Relaxed crystal structures

Ni7Ir (Fm-3m), relaxed in PBEsol:
{"group": "Fm-3m", "cell": {"a": 7.048}, "sites": [["Ni", "4a", 0, 0, 0], ["Ni", "24d", 0, 0.25, 0.25], ["Ir", "4b", 0.5, 0.5, 0.5]]}
